Relaxed structures: P4/nmm HfSiS(001) on F-43m BeS(100)

2 cells of HfSiS(001) on 2 of BeS(100), with [1-10] along [001]; the film is strained by −2.1% and −2.1% in the plane and +2.3% along its normal. The learned potential PET-MAD placed the film on the substrate, for up to three pairs of terminations. DFT then relaxed up to 6 Å on each side of the interface, with the rest of the substrate held and the rest of the film rigid, and the same atoms of each slab alone.

The slab of F-43m BeS(100) alone (16 Be and 16 S atoms), relaxed in r2SCAN+rVV10:
32
Lattice="3.4399 3.4399 0 -3.4399 3.4399 0 0 0 30.72" pbc="T T F"
Be 0 0.002 6.669
S -0.003 1.859 6.833
S 0 5.022 6.834
Be 1.719 1.719 8.085
Be 1.721 5.157 8.087
S -1.726 3.438 9.31
S 1.725 3.439 9.311
Be 0 0 10.528
Be 0 3.44 10.52
S 0 1.72 11.723
S 0 5.16 11.723
Be -1.72 1.72 12.94
Be 1.72 1.72 12.94
S -1.72 3.44 14.156
S 1.72 3.44 14.156
Be 0 0 15.372
Be 0 3.44 15.372
S 0 1.72 16.588
S 0 5.16 16.588
Be -1.72 1.72 17.804
Be 1.72 1.72 17.804
S -1.72 3.44 19.02
S 1.72 3.44 19.02
Be 0 0.001 20.235
Be 0 3.441 20.23
S 0 1.725 21.442
S 0 5.156 21.442
Be -1.719 1.721 22.672
Be 1.72 1.721 22.672
S -1.857 3.441 23.928
S 1.858 3.441 23.928
Be 0 3.442 24.118

The strained slab of P4/nmm HfSiS(001) alone (8 Hf, 8 S and 8 Si atoms), relaxed in r2SCAN+rVV10:
24
Lattice="3.4399 3.4399 0 -3.4399 3.4399 0 0 0 28" pbc="T T F"
S 0.005 1.719 6.713
S 0.005 5.159 6.713
Hf -1.714 3.439 7.751
Hf 1.725 3.439 7.751
Si -1.714 1.719 9.9
Si -3.434 3.439 9.9
Si 0.005 3.439 9.9
Si -1.715 5.159 9.9
Hf 0.005 1.719 12.073
Hf 0.005 5.159 12.073
S -1.715 3.439 13.006
S 1.725 3.439 13.006
S 0.006 1.72 15.003
S 0.006 5.159 15.003
Hf -1.714 3.439 15.936
Hf 1.726 3.439 15.936
Si -1.714 1.719 18.073
Si -3.434 3.439 18.074
Si 0.006 3.439 18.074
Si -1.714 5.159 18.073
Hf 0.01 1.718 20.198
Hf 0.01 5.158 20.198
S -1.71 3.438 21.206
S 1.73 3.438 21.206

The interface (16 Be, 8 Hf, 24 S and 8 Si atoms), relaxed in r2SCAN+rVV10:
56
Lattice="3.4399 3.4399 0 -3.4399 3.4399 0 0 0 50.4" pbc="T T F"
S -0.003 5.164 7.017
Be -1.294 5.158 8.441
Be 1.286 5.158 8.442
S -1.725 3.438 9.535
S 1.719 3.438 9.533
Be -0.003 0.022 10.76
Be -0.002 3.416 10.756
S 0 1.721 11.976
S 0 5.157 11.953
Be -1.72 1.72 13.173
Be 1.72 1.72 13.173
S -1.72 3.44 14.389
S 1.72 3.44 14.389
Be 0 0 15.605
Be 0 3.44 15.605
S 0 1.72 16.822
S 0 5.16 16.822
Be -1.72 1.72 18.038
Be 1.72 1.72 18.038
S -1.72 3.44 19.254
S 1.72 3.44 19.254
Be 0 0 20.47
Be 0 3.44 20.47
S 0 1.72 21.683
S 0 5.16 21.668
Be -1.701 5.161 22.882
Be 1.702 5.161 22.882
S -1.719 3.441 24.103
S 1.721 3.441 24.103
Be 0.001 0.403 25.199
Be 0.001 3.039 25.199
S 0 1.721 26.604
S -1.721 3.44 29.074
S 1.719 3.441 29.074
Hf -0.001 1.72 30.057
Hf -0.001 5.16 30.077
Si -0.001 0.001 32.224
Si -1.72 1.72 32.223
Si 1.718 1.721 32.223
Si -0.001 3.44 32.224
Hf -1.721 3.44 34.396
Hf 1.719 3.44 34.396
S -0.001 1.721 35.329
S -0.001 5.161 35.329
S -1.72 3.441 37.325
S 1.72 3.441 37.325
Hf 0 1.721 38.259
Hf 0 5.161 38.259
Si -0.001 0 40.395
Si -1.721 1.721 40.397
Si 1.719 1.721 40.397
Si -0.001 3.44 40.395
Hf -1.717 3.439 42.52
Hf 1.723 3.439 42.52
S 0.003 1.719 43.529
S 0.003 5.159 43.529

The slab of F-43m BeS(100) alone (16 Be and 16 S atoms), relaxed in r2SCAN+rVV10:
32
Lattice="3.4399 3.4399 0 -3.4399 3.4399 0 0 0 33.6" pbc="T T F"
S -0.003 5.164 6.997
Be -1.294 5.158 8.421
Be 1.286 5.158 8.422
S -1.725 3.438 9.515
S 1.719 3.438 9.514
Be -0.003 0.022 10.741
Be -0.002 3.416 10.736
S 0 5.157 11.933
S 0 1.721 11.956
Be -1.72 1.72 13.153
Be 1.72 1.72 13.153
S -1.72 3.44 14.37
S 1.72 3.44 14.37
Be 0 0 15.586
Be 0 3.44 15.586
S 0 1.72 16.802
S 0 5.16 16.802
Be -1.72 1.72 18.018
Be 1.72 1.72 18.018
S -1.72 3.44 19.234
S 1.72 3.44 19.234
Be 0 0 20.451
Be 0 3.44 20.451
S 0.001 1.72 21.67
S 0.001 5.16 21.652
Be -1.696 5.16 22.872
Be 1.697 5.16 22.872
S -1.718 3.44 24.099
S 1.722 3.44 24.099
Be 0.002 0.421 25.216
Be 0.002 3.02 25.216
S 0.001 1.721 26.624
